Relaxed structures from a DFT study of CH3I adsorbed on Si-terminated tetragonal MoSi2(112)

They can include metastable forms and reference structures, such as a clean host or a free molecule. Learned potentials proposed many of the starting structures, and made any amorphous part.

A slab (CH3IMo24Si60), relaxed in rev-vdW-DF2 with the first 48 atoms held:
89
Lattice="12.8556 0 0 -3.222 9.6417 0 0 0 25" pbc="T T F"
Si 3.178 3.18 6
Si 9.606 3.18 6
Si -0.039 6.394 6
Si 6.389 6.394 6
Si 3.172 9.608 6
Si 9.6 9.608 6
Si 5.609 2.397 6.673
Si 12.036 2.397 6.673
Si 2.392 5.611 6.673
Si 8.82 5.611 6.673
Si -0.825 8.825 6.673
Si 5.603 8.825 6.673
Mo 1.581 1.583 7.321
Mo 8.009 1.583 7.321
Mo 4.793 4.797 7.321
Mo 11.22 4.797 7.321
Mo 1.576 8.011 7.321
Mo 8.004 8.011 7.321
Si 3.982 0.769 7.968
Si 10.41 0.769 7.968
Si 0.765 3.983 7.968
Si 7.193 3.983 7.968
Si 3.977 7.197 7.968
Si 10.404 7.197 7.968
Si 3.196 3.199 8.641
Si 9.624 3.199 8.641
Si -0.02 6.413 8.641
Si 6.407 6.413 8.641
Si 3.191 9.627 8.641
Si 9.619 9.627 8.641
Mo 5.597 2.385 9.289
Mo 12.024 2.385 9.289
Mo 2.38 5.599 9.289
Mo 8.808 5.599 9.289
Mo -0.836 8.813 9.289
Mo 5.591 8.813 9.289
Si 1.57 1.571 9.937
Si 7.997 1.571 9.937
Si 4.781 4.785 9.937
Si 11.209 4.785 9.937
Si 1.564 7.999 9.937
Si 7.992 7.999 9.937
Si 4 0.787 10.609
Si 10.428 0.787 10.609
Si 0.784 4.001 10.609
Si 7.212 4.001 10.609
Si 3.995 7.215 10.609
Si 10.423 7.215 10.609
Mo 3.187 3.189 11.26
Mo 9.617 3.189 11.261
Mo -0.025 6.404 11.272
Mo 6.399 6.403 11.262
Mo 3.183 9.614 11.261
Mo 9.611 9.618 11.264
Si 5.611 2.406 11.849
Si 8.816 5.616 11.85
Si -0.831 8.84 11.826
Si 12.036 2.402 11.856
Si 2.393 5.612 11.854
Si 5.602 8.831 11.851
Si 1.59 1.571 12.736
Si 8.02 1.568 12.732
Si 4.805 4.784 12.728
Si 11.228 4.78 12.722
Si 1.598 8 12.715
Si 8.012 7.997 12.729
Mo 4.027 0.808 13.167
Mo 10.453 0.808 13.169
Mo 0.809 4.02 13.175
Mo 7.236 4.022 13.173
Mo -2.413 7.234 13.163
Mo 4.018 7.236 13.169
Si 3.225 3.149 13.849
Si 9.652 3.148 13.859
Si -0.007 6.347 13.867
Si 6.432 6.363 13.86
Si 3.218 9.574 13.86
Si 9.645 9.569 13.864
Si -0.604 2.294 14.341
Si 5.833 2.291 14.325
Si 2.619 5.507 14.335
Si 9.051 5.512 14.324
Si -0.569 8.689 14.294
Si 5.825 8.726 14.33
H 3.42 1.429 16.446
H 1.717 1.722 16.989
C 2.677 1.257 17.233
I -0.87 8.767 17.256
H 3.04 1.539 18.224

A slab (CH3IMo24Si60), relaxed in rev-vdW-DF2 with the first 48 atoms held:
89
Lattice="12.8556 0 0 -3.222 9.6417 0 0 0 25" pbc="T T F"
Si 3.178 3.18 6
Si 9.606 3.18 6
Si -0.039 6.394 6
Si 6.389 6.394 6
Si 3.172 9.608 6
Si 9.6 9.608 6
Si 5.609 2.397 6.673
Si 12.036 2.397 6.673
Si 2.392 5.611 6.673
Si 8.82 5.611 6.673
Si -0.825 8.825 6.673
Si 5.603 8.825 6.673
Mo 1.581 1.583 7.321
Mo 8.009 1.583 7.321
Mo 4.793 4.797 7.321
Mo 11.22 4.797 7.321
Mo 1.576 8.011 7.321
Mo 8.004 8.011 7.321
Si 3.982 0.769 7.968
Si 10.41 0.769 7.968
Si 0.765 3.983 7.968
Si 7.193 3.983 7.968
Si 3.977 7.197 7.968
Si 10.404 7.197 7.968
Si 3.196 3.199 8.641
Si 9.624 3.199 8.641
Si -0.02 6.413 8.641
Si 6.407 6.413 8.641
Si 3.191 9.627 8.641
Si 9.619 9.627 8.641
Mo 5.597 2.385 9.289
Mo 12.024 2.385 9.289
Mo 2.38 5.599 9.289
Mo 8.808 5.599 9.289
Mo -0.836 8.813 9.289
Mo 5.591 8.813 9.289
Si 1.57 1.571 9.937
Si 7.997 1.571 9.937
Si 4.781 4.785 9.937
Si 11.209 4.785 9.937
Si 1.564 7.999 9.937
Si 7.992 7.999 9.937
Si 4 0.787 10.609
Si 10.428 0.787 10.609
Si 0.784 4.001 10.609
Si 7.212 4.001 10.609
Si 3.995 7.215 10.609
Si 10.423 7.215 10.609
Mo 3.189 3.19 11.261
Mo 9.615 3.19 11.263
Mo -0.028 6.403 11.262
Mo 6.402 6.405 11.272
Mo 3.183 9.617 11.261
Mo 9.612 9.614 11.26
Si 12.04 2.405 11.847
Si 2.387 5.617 11.848
Si 5.598 8.84 11.824
Si 5.609 2.401 11.855
Si 8.821 5.612 11.853
Si -0.825 8.831 11.853
Si 1.589 1.569 12.734
Si 8.019 1.571 12.741
Si 4.801 4.782 12.723
Si 11.23 4.783 12.729
Si 1.582 7.997 12.732
Si 8.026 8.002 12.714
Mo 4.025 0.808 13.169
Mo 10.454 0.806 13.164
Mo 0.806 4.021 13.173
Mo 7.235 4.02 13.173
Mo -2.411 7.236 13.169
Mo 4.015 7.235 13.168
Si 3.215 9.582 13.849
Si 3.222 3.148 13.857
Si 9.648 3.147 13.862
Si 0.002 6.366 13.86
Si 6.425 6.354 13.868
Si 9.644 9.58 13.859
Si -0.622 2.306 14.323
Si 5.814 2.306 14.342
Si 2.616 5.507 14.317
Si 9.037 5.514 14.332
Si -0.618 8.736 14.337
Si 5.838 8.707 14.293
H 3.234 7.508 16.466
I 5.365 8.921 17.234
C 3.391 8.058 17.403
H 2.688 8.888 17.513
H 3.402 7.399 18.274

A slab (CH3IMo24Si60), relaxed in rev-vdW-DF2 with the first 48 atoms held:
89
Lattice="12.8556 0 0 -3.222 9.6417 0 0 0 25" pbc="T T F"
Si 3.178 3.18 6
Si 9.606 3.18 6
Si -0.039 6.394 6
Si 6.389 6.394 6
Si 3.172 9.608 6
Si 9.6 9.608 6
Si 5.609 2.397 6.673
Si 12.036 2.397 6.673
Si 2.392 5.611 6.673
Si 8.82 5.611 6.673
Si -0.825 8.825 6.673
Si 5.603 8.825 6.673
Mo 1.581 1.583 7.321
Mo 8.009 1.583 7.321
Mo 4.793 4.797 7.321
Mo 11.22 4.797 7.321
Mo 1.576 8.011 7.321
Mo 8.004 8.011 7.321
Si 3.982 0.769 7.968
Si 10.41 0.769 7.968
Si 0.765 3.983 7.968
Si 7.193 3.983 7.968
Si 3.977 7.197 7.968
Si 10.404 7.197 7.968
Si 3.196 3.199 8.641
Si 9.624 3.199 8.641
Si -0.02 6.413 8.641
Si 6.407 6.413 8.641
Si 3.191 9.627 8.641
Si 9.619 9.627 8.641
Mo 5.597 2.385 9.289
Mo 12.024 2.385 9.289
Mo 2.38 5.599 9.289
Mo 8.808 5.599 9.289
Mo -0.836 8.813 9.289
Mo 5.591 8.813 9.289
Si 1.57 1.571 9.937
Si 7.997 1.571 9.937
Si 4.781 4.785 9.937
Si 11.209 4.785 9.937
Si 1.564 7.999 9.937
Si 7.992 7.999 9.937
Si 4 0.787 10.609
Si 10.428 0.787 10.609
Si 0.784 4.001 10.609
Si 7.212 4.001 10.609
Si 3.995 7.215 10.609
Si 10.423 7.215 10.609
Mo 3.189 3.189 11.261
Mo 9.615 3.19 11.26
Mo -0.029 6.403 11.262
Mo 6.403 6.404 11.272
Mo 3.183 9.618 11.264
Mo 9.611 9.615 11.261
Si 12.039 2.406 11.849
Si 2.388 5.616 11.85
Si 5.597 8.84 11.826
Si 5.609 2.402 11.856
Si 8.821 5.612 11.854
Si -0.825 8.831 11.851
Si 1.592 1.568 12.732
Si 8.018 1.571 12.737
Si 4.8 4.78 12.722
Si 11.233 4.784 12.728
Si 1.584 7.997 12.729
Si 8.026 8 12.715
Mo 4.025 0.808 13.168
Mo 10.454 0.808 13.167
Mo 0.808 4.022 13.173
Mo 7.236 4.02 13.175
Mo -2.41 7.236 13.169
Mo 4.015 7.234 13.163
Si 9.652 3.15 13.849
Si 3.224 3.149 13.859
Si 6.421 6.347 13.867
Si 0.004 6.364 13.86
Si 3.217 9.569 13.863
Si 9.645 9.574 13.86
Si -0.597 2.292 14.325
Si 5.821 2.296 14.342
Si 2.621 5.514 14.324
Si 9.046 5.508 14.335
Si -0.605 8.727 14.33
Si 5.858 8.689 14.294
H 9.798 1.454 16.435
H 8.086 1.714 16.97
C 9.055 1.271 17.221
I 5.554 8.775 17.258
H 9.408 1.568 18.211

A slab (CH3IMo24Si60), relaxed in rev-vdW-DF2 with the first 48 atoms held:
89
Lattice="12.8556 0 0 -3.222 9.6417 0 0 0 25" pbc="T T F"
Si 3.178 3.18 6
Si 9.606 3.18 6
Si -0.039 6.394 6
Si 6.389 6.394 6
Si 3.172 9.608 6
Si 9.6 9.608 6
Si 5.609 2.397 6.673
Si 12.036 2.397 6.673
Si 2.392 5.611 6.673
Si 8.82 5.611 6.673
Si -0.825 8.825 6.673
Si 5.603 8.825 6.673
Mo 1.581 1.583 7.321
Mo 8.009 1.583 7.321
Mo 4.793 4.797 7.321
Mo 11.22 4.797 7.321
Mo 1.576 8.011 7.321
Mo 8.004 8.011 7.321
Si 3.982 0.769 7.968
Si 10.41 0.769 7.968
Si 0.765 3.983 7.968
Si 7.193 3.983 7.968
Si 3.977 7.197 7.968
Si 10.404 7.197 7.968
Si 3.196 3.199 8.641
Si 9.624 3.199 8.641
Si -0.02 6.413 8.641
Si 6.407 6.413 8.641
Si 3.191 9.627 8.641
Si 9.619 9.627 8.641
Mo 5.597 2.385 9.289
Mo 12.024 2.385 9.289
Mo 2.38 5.599 9.289
Mo 8.808 5.599 9.289
Mo -0.836 8.813 9.289
Mo 5.591 8.813 9.289
Si 1.57 1.571 9.937
Si 7.997 1.571 9.937
Si 4.781 4.785 9.937
Si 11.209 4.785 9.937
Si 1.564 7.999 9.937
Si 7.992 7.999 9.937
Si 4 0.787 10.609
Si 10.428 0.787 10.609
Si 0.784 4.001 10.609
Si 7.212 4.001 10.609
Si 3.995 7.215 10.609
Si 10.423 7.215 10.609
Mo 3.189 3.187 11.26
Mo 9.617 3.189 11.266
Mo -0.029 6.403 11.262
Mo 6.4 6.404 11.262
Mo 3.182 9.617 11.262
Mo 9.613 9.618 11.269
Si 12.032 2.411 11.824
Si 2.395 5.619 11.85
Si 5.598 8.831 11.849
Si 5.608 2.403 11.853
Si 8.82 5.616 11.852
Si -0.822 8.826 11.855
Si 1.604 1.572 12.714
Si 8.017 1.569 12.73
Si 4.803 4.784 12.732
Si 11.23 4.784 12.738
Si 1.585 7.996 12.732
Si 8.012 7.994 12.72
Mo 4.022 0.808 13.171
Mo 10.449 0.806 13.165
Mo 0.811 4.021 13.168
Mo 7.237 4.022 13.168
Mo -2.409 7.235 13.173
Mo 4.019 7.236 13.173
Si 9.65 3.143 13.865
Si 3.227 3.152 13.852
Si 0.004 6.362 13.86
Si 6.435 6.361 13.86
Si 3.216 9.578 13.859
Si 9.631 9.564 13.861
Si -0.576 2.268 14.292
Si 5.83 2.298 14.334
Si 2.603 5.517 14.326
Si 9.039 5.508 14.332
Si -0.608 8.727 14.338
Si 5.84 8.721 14.323
H 1.345 3.714 16.632
H 1.965 2.076 17.096
I 12.139 2.134 17.242
C 1.297 2.9 17.363
H 1.45 3.246 18.388

A slab (CH3IMo24Si60), relaxed in rev-vdW-DF2 with the first 48 atoms held:
89
Lattice="12.8556 0 0 -3.222 9.6417 0 0 0 25" pbc="T T F"
Si 3.178 3.18 6
Si 9.606 3.18 6
Si -0.039 6.394 6
Si 6.389 6.394 6
Si 3.172 9.608 6
Si 9.6 9.608 6
Si 5.609 2.397 6.673
Si 12.036 2.397 6.673
Si 2.392 5.611 6.673
Si 8.82 5.611 6.673
Si -0.825 8.825 6.673
Si 5.603 8.825 6.673
Mo 1.581 1.583 7.321
Mo 8.009 1.583 7.321
Mo 4.793 4.797 7.321
Mo 11.22 4.797 7.321
Mo 1.576 8.011 7.321
Mo 8.004 8.011 7.321
Si 3.982 0.769 7.968
Si 10.41 0.769 7.968
Si 0.765 3.983 7.968
Si 7.193 3.983 7.968
Si 3.977 7.197 7.968
Si 10.404 7.197 7.968
Si 3.196 3.199 8.641
Si 9.624 3.199 8.641
Si -0.02 6.413 8.641
Si 6.407 6.413 8.641
Si 3.191 9.627 8.641
Si 9.619 9.627 8.641
Mo 5.597 2.385 9.289
Mo 12.024 2.385 9.289
Mo 2.38 5.599 9.289
Mo 8.808 5.599 9.289
Mo -0.836 8.813 9.289
Mo 5.591 8.813 9.289
Si 1.57 1.571 9.937
Si 7.997 1.571 9.937
Si 4.781 4.785 9.937
Si 11.209 4.785 9.937
Si 1.564 7.999 9.937
Si 7.992 7.999 9.937
Si 4 0.787 10.609
Si 10.428 0.787 10.609
Si 0.784 4.001 10.609
Si 7.212 4.001 10.609
Si 3.995 7.215 10.609
Si 10.423 7.215 10.609
Mo 3.188 3.189 11.262
Mo 9.615 3.189 11.263
Mo -0.029 6.402 11.262
Mo 6.402 6.404 11.27
Mo 3.183 9.617 11.264
Mo 9.611 9.615 11.262
Si 12.038 2.407 11.848
Si 2.387 5.617 11.849
Si 5.598 8.839 11.825
Si 5.608 2.402 11.853
Si 8.822 5.612 11.853
Si -0.825 8.831 11.852
Si 1.593 1.568 12.73
Si 8.019 1.569 12.735
Si 4.802 4.779 12.721
Si 11.231 4.782 12.732
Si 1.584 7.996 12.728
Si 8.025 7.998 12.713
Mo 4.025 0.808 13.168
Mo 10.455 0.808 13.17
Mo 0.81 4.023 13.173
Mo 7.236 4.02 13.173
Mo -2.41 7.236 13.17
Mo 4.016 7.235 13.167
Si 3.226 3.145 13.86
Si 9.649 3.146 13.858
Si 6.423 6.346 13.864
Si 0.005 6.362 13.86
Si 3.216 9.566 13.862
Si 9.646 9.571 13.86
Si -0.585 2.288 14.319
Si 5.839 2.285 14.334
Si 2.635 5.504 14.322
Si 9.046 5.508 14.334
Si -0.596 8.721 14.331
Si 5.861 8.688 14.292
H 10.322 1.081 16.43
I 5.574 8.696 17.227
C 10.123 0.74 17.455
H 11.026 0.38 17.953
H 9.592 1.492 18.044
